Relaxed crystal structures

Mn2FeIrP2 (Pmc21), relaxed in r2SCAN:
{"group": "Pmc2_1", "cell": {"a": 3.706, "b": 6.817, "c": 6.116}, "sites": [["Mn", "2a", 0, 0.0775, 0], ["Mn", "2b", 0.5, 0.4199, 0.0429], ["Fe", "2a", 0, 0.318, 0.3729], ["Ir", "2b", 0.5, 0.1841, 0.6737], ["P", "2a", 0, 0.3869, 0.7397], ["P", "2b", 0.5, 0.1403, 0.2918]]}

ScMn3Rh3P4 (P-6m2), relaxed in r2SCAN:
{"group": "P-6m2", "cell": {"a": 7.021, "c": 3.588}, "sites": [["Sc", "1a", 0, 0, 0], ["Mn", "3j", 0.539, 0.461, 0], ["Rh", "3k", 0.1983, 0.8017, 0.5], ["P", "1c", "1/3", "2/3", 0], ["P", "3k", 0.8209, 0.1791, 0.5]]}

KBaMn4P4 (Cmmm), relaxed in r2SCAN:
{"group": "Cmmm", "cell": {"a": 5.641, "b": 13.207, "c": 5.642}, "sites": [["K", "2a", 0, 0, 0], ["Ba", "2c", 0.5, 0, 0.5], ["Mn", "8m", 0.25, 0.25, 0.2494], ["P", "4i", 0, 0.352, 0], ["P", "4j", 0, 0.1482, 0.5]]}
